Relaxed structures: I4/mmm Sr2TiO4(001) on P4mm BaTiO3(100)

1 cell of Sr2TiO4(001) on 1 of BaTiO3(100), with [100] along [010]; the film is strained by +4.0% and +2.4% in the plane and −1.8% along its normal. The learned potential PET-MAD placed the film on the substrate, for up to three pairs of terminations. DFT then relaxed up to 6 Å on each side of the interface, with the rest of the substrate held and the rest of the film rigid, and the same atoms of each slab alone.

The interface (5 Ba, 27 O, 6 Sr and 8 Ti atoms), relaxed in r2SCAN+rVV10:
46
Lattice="3.9762 0 0 0 4.0379 0 0 0 50.4" pbc="T T F"
O 1.981 1.968 7.245
Ba 0.01 0.02 7.29
Ti 2.004 2.074 9.138
O 1.986 3.969 9.148
O 3.968 1.98 9.155
Ba 0.004 0.014 11.195
O 1.986 1.972 11.185
O 0 1.974 13.155
Ti 1.988 2.087 13.155
O 1.988 3.953 13.155
Ba 0 0.013 15.143
O 1.988 1.974 15.143
O 0 1.974 17.131
Ti 1.988 2.087 17.131
O 1.988 3.953 17.131
Ba 0 0.013 19.12
O 1.988 1.974 19.12
O 0.032 1.976 21.109
Ti 1.939 2.093 21.109
O 1.998 3.949 21.109
Ba 3.958 0.015 23.093
O 2.005 1.971 23.092
O 0.032 1.977 25.108
Ti 1.933 2.094 25.089
O 1.996 3.953 25.118
Sr 3.94 0.058 26.962
O 2.027 1.925 26.995
O 0.025 1.99 28.911
Ti 1.941 2.088 28.945
O 1.99 3.966 28.91
Sr 3.95 0.034 30.641
O 2.021 1.939 30.856
O 0 4.024 33.102
Sr 1.988 2.004 33.284
O 0 2.005 35.057
Ti 0 4.024 35.058
O 1.988 4.023 35.058
Sr 1.988 2.004 36.832
O 0 4.024 37.013
O 1.971 1.918 39.28
Sr 0.008 0.057 39.451
O 3.965 2.011 41.236
Ti 2 2.097 41.249
O 1.985 3.975 41.24
Sr 0.008 0.135 42.966
O 1.97 1.866 43.147

The strained slab of I4/mmm Sr2TiO4(001) alone (12 O, 6 Sr and 3 Ti atoms), relaxed in r2SCAN+rVV10:
21
Lattice="3.9762 0 0 0 4.0379 0 0 0 30.24" pbc="T T F"
O 1.984 1.883 7.036
Sr 0.006 0.121 7.228
O 3.975 2.021 8.946
Ti 1.995 2.094 8.935
O 1.99 3.984 8.945
Sr 0.005 0.052 10.737
O 1.984 1.925 10.905
O 0.002 4.025 13.164
Sr 1.99 2.005 13.346
O 0.002 2.006 15.119
Ti 0.002 4.024 15.12
O 1.99 4.024 15.12
Sr 1.99 2.005 16.894
O 0.002 4.025 17.075
O 1.973 1.919 19.342
Sr 0.01 0.058 19.513
O 3.966 2.012 21.298
Ti 2.002 2.098 21.311
O 1.986 3.976 21.302
Sr 0.009 0.136 23.028
O 1.972 1.867 23.209
